Relaxed structures: Pm-3m SrTiO3(110) on P-4m2 HgCdTe2(100) [zincblende (110)]

3 cells of SrTiO3(110) on 2 of HgCdTe2(100), with [1-11] along [001]; the film is strained by −3.0% and −3.6% in the plane and +2.2% along its normal. The learned potential PET-MAD placed the film on the substrate, for up to three pairs of terminations. DFT then relaxed up to 6 Å on each side of the interface, with the rest of the substrate held and the rest of the film rigid, and the same atoms of each slab alone.

The strained slab of Pm-3m SrTiO3(110) alone (63 O, 21 Sr and 21 Ti atoms), relaxed in r2SCAN+rVV10:
105
Lattice="0 6.5552 0 -9.2178 0 0 0 0 33.6" pbc="T T F"
O -4.299 0.082 7.271
O -1.227 2.267 7.271
O -7.372 4.453 7.271
O -6.915 0.518 8.072
O -3.843 2.703 8.071
O -0.77 4.888 8.072
Ti -5.121 1.243 8.274
Ti -2.049 3.428 8.274
Ti -8.194 5.613 8.274
Sr -2.152 0.307 8.409
Sr -8.297 2.493 8.409
Sr -5.225 4.678 8.409
O -9.152 0.432 9.688
O -6.08 2.616 9.688
O -3.008 4.801 9.688
O -4.577 0.468 9.847
O -1.505 2.653 9.847
O -7.649 4.838 9.847
O -2.217 0.393 11.146
Ti -0.622 1.401 11.145
O -8.363 2.578 11.145
Ti -6.767 3.586 11.145
O -5.29 4.763 11.146
Ti -3.695 5.771 11.144
Sr -6.792 0.341 11.198
Sr -3.719 2.526 11.198
Sr -0.647 4.711 11.198
O -9.097 0.344 12.541
O -6.025 2.529 12.541
O -2.952 4.714 12.541
O -4.485 0.342 12.604
O -1.413 2.527 12.604
O -7.558 4.712 12.604
O -6.792 0.342 13.978
Sr -2.183 0.342 13.978
Ti -5.255 1.435 13.978
Sr -8.328 2.527 13.978
O -3.719 2.527 13.978
Ti -2.183 3.62 13.978
Sr -5.255 4.712 13.978
O -0.646 4.712 13.978
Ti -8.328 5.805 13.978
O -9.096 0.342 15.387
O -4.487 0.342 15.387
O -6.024 2.527 15.387
O -1.415 2.527 15.387
O -7.56 4.712 15.387
O -2.951 4.712 15.387
Sr -6.792 0.342 16.797
O -2.183 0.342 16.797
Ti -0.646 1.435 16.797
O -8.328 2.527 16.797
Sr -3.719 2.527 16.797
Ti -6.792 3.62 16.797
O -5.255 4.712 16.797
Sr -0.646 4.712 16.797
Ti -3.719 5.805 16.797
O -9.096 0.342 18.207
O -4.487 0.342 18.207
O -6.024 2.527 18.207
O -1.415 2.527 18.207
O -7.56 4.712 18.207
O -2.951 4.712 18.207
O -6.792 0.342 19.617
Sr -2.183 0.342 19.617
Ti -5.255 1.435 19.617
Sr -8.328 2.527 19.617
O -3.719 2.527 19.617
Ti -2.183 3.62 19.617
Sr -5.255 4.712 19.617
O -0.646 4.712 19.617
Ti -8.328 5.805 19.617
O -9.096 0.342 21.026
O -4.487 0.342 21.026
O -6.024 2.527 21.026
O -1.415 2.527 21.026
O -7.56 4.712 21.026
O -2.951 4.712 21.026
Sr -6.779 0.318 22.391
O -2.199 0.364 22.446
O -8.344 2.549 22.446
Sr -3.706 2.503 22.391
O -5.271 4.734 22.446
Sr -0.634 4.688 22.391
Ti -0.613 1.38 22.45
Ti -6.758 3.565 22.45
Ti -3.686 5.75 22.45
O -4.559 0.445 23.76
O -1.487 2.63 23.76
O -7.632 4.815 23.76
O -9.138 0.408 23.901
O -6.065 2.593 23.901
O -2.993 4.778 23.901
Sr -2.137 0.279 25.18
Sr -8.282 2.464 25.18
Sr -5.21 4.649 25.18
Ti -5.102 1.213 25.329
Ti -2.03 3.398 25.329
Ti -8.175 5.583 25.329
O -6.899 0.494 25.54
O -3.826 2.679 25.54
O -0.754 4.864 25.54
O -4.282 0.052 26.338
O -1.21 2.237 26.338
O -7.355 4.422 26.338

The interface (10 Cd, 10 Hg, 63 O, 21 Sr, 20 Te and 21 Ti atoms), relaxed in r2SCAN+rVV10:
145
Lattice="0 6.5552 0 -9.2178 0 0 0 0 56" pbc="T T F"
Te -9.214 1.51 6.649
Te -4.606 1.51 6.649
Cd -6.91 2.846 7.47
Cd -2.301 2.846 7.47
Hg -9.215 0.12 9.072
Hg -4.606 0.12 9.072
Te -6.912 4.975 9.241
Te -2.304 4.975 9.241
Te -4.609 1.646 11.495
Te 0 1.646 11.495
Cd -6.913 3.278 11.495
Cd -2.304 3.278 11.495
Hg -4.609 0 13.799
Hg 0 0 13.799
Te -6.913 4.909 13.799
Te -2.304 4.909 13.799
Te -4.609 1.646 16.104
Te 0 1.646 16.104
Cd -6.913 3.278 16.104
Cd -2.304 3.278 16.104
Hg -4.609 0 18.408
Hg 0 0 18.408
Te -6.913 4.909 18.408
Te -2.304 4.909 18.408
Te -4.609 1.646 20.712
Te 0 1.646 20.712
Cd -6.913 3.278 20.712
Cd -2.304 3.278 20.712
Hg -4.609 0 23.017
Hg 0 0 23.017
Te -6.913 4.909 23.017
Te -2.304 4.909 23.017
Te -9.205 1.725 25.255
Te -4.622 1.672 25.314
Cd -2.327 3.299 25.36
Cd -6.896 3.369 25.4
Hg -9.216 6.14 26.985
Hg -4.561 6.068 27.093
Te -2.246 4.741 27.768
Te -6.92 4.831 27.784
O -1.555 0.554 30.267
O -7.73 2.697 30.304
O -4.66 4.92 30.294
O -4.194 0.985 31.044
O -1.104 3.128 31.15
O -7.244 5.317 31.171
Ti -2.398 1.69 31.288
Ti -8.541 3.865 31.316
Ti -5.464 6.084 31.319
Sr -8.641 0.744 31.432
Sr -5.572 2.953 31.416
Sr -2.488 5.118 31.376
O -6.409 0.894 32.7
O -3.358 3.066 32.698
O -0.294 5.245 32.697
O -1.875 0.89 32.856
O -7.996 3.1 32.884
O -4.887 5.312 32.877
O -8.703 0.834 34.143
Sr -4.056 0.788 34.231
Ti -7.108 1.85 34.166
O -5.636 3.036 34.161
Sr -0.994 2.967 34.204
Ti -4.032 4.032 34.159
Sr -7.13 5.159 34.211
O -2.55 5.194 34.195
Ti -0.966 6.21 34.157
O -6.365 0.787 35.554
O -1.747 0.789 35.619
O -7.899 2.962 35.627
O -3.299 2.966 35.557
O -4.827 5.155 35.626
O -0.208 5.159 35.552
Sr -8.668 0.787 36.994
O -4.059 0.787 36.994
Ti -2.523 1.879 36.994
Sr -5.596 2.972 36.994
O -0.987 2.972 36.994
Ti -8.668 4.064 36.994
O -7.132 5.157 36.994
Sr -2.523 5.157 36.994
Ti -5.596 6.249 36.994
O -6.364 0.787 38.403
O -1.755 0.787 38.403
O -7.9 2.972 38.403
O -3.291 2.972 38.403
O -4.828 5.157 38.403
O -0.219 5.157 38.403
O -8.668 0.787 39.813
Sr -4.059 0.787 39.813
Ti -7.132 1.879 39.813
O -5.596 2.972 39.813
Sr -0.987 2.972 39.813
Ti -4.059 4.064 39.813
Sr -7.132 5.157 39.813
O -2.523 5.157 39.813
Ti -0.987 6.249 39.813
O -6.364 0.787 41.223
O -1.755 0.787 41.223
O -7.9 2.972 41.223
O -3.291 2.972 41.223
O -4.828 5.157 41.223
O -0.219 5.157 41.223
Sr -8.668 0.787 42.633
O -4.059 0.787 42.633
Ti -2.523 1.879 42.633
Sr -5.596 2.972 42.633
O -0.987 2.972 42.633
Ti -8.668 4.064 42.633
O -7.132 5.157 42.633
Sr -2.523 5.157 42.633
Ti -5.596 6.249 42.633
O -6.364 0.787 44.042
O -1.755 0.787 44.042
O -7.9 2.972 44.042
O -3.291 2.972 44.042
O -4.828 5.157 44.042
O -0.219 5.157 44.042
Sr -4.047 0.762 45.407
Sr -0.974 2.947 45.407
Sr -7.119 5.133 45.407
O -8.684 0.808 45.462
Ti -7.099 1.825 45.466
O -5.612 2.994 45.462
Ti -4.026 4.01 45.466
O -2.539 5.179 45.462
Ti -0.953 6.195 45.466
O -1.827 0.889 46.776
O -7.972 3.074 46.776
O -4.9 5.259 46.776
O -6.405 0.853 46.917
O -3.333 3.038 46.917
O -0.26 5.223 46.917
Sr -8.622 0.724 48.196
Sr -5.55 2.909 48.196
Sr -2.477 5.094 48.196
Ti -2.37 1.658 48.345
Ti -8.515 3.843 48.345
Ti -5.443 6.028 48.345
O -4.167 0.938 48.556
O -1.094 3.123 48.556
O -7.239 5.308 48.556
O -1.55 0.497 49.354
O -7.695 2.682 49.354
O -4.623 4.867 49.354
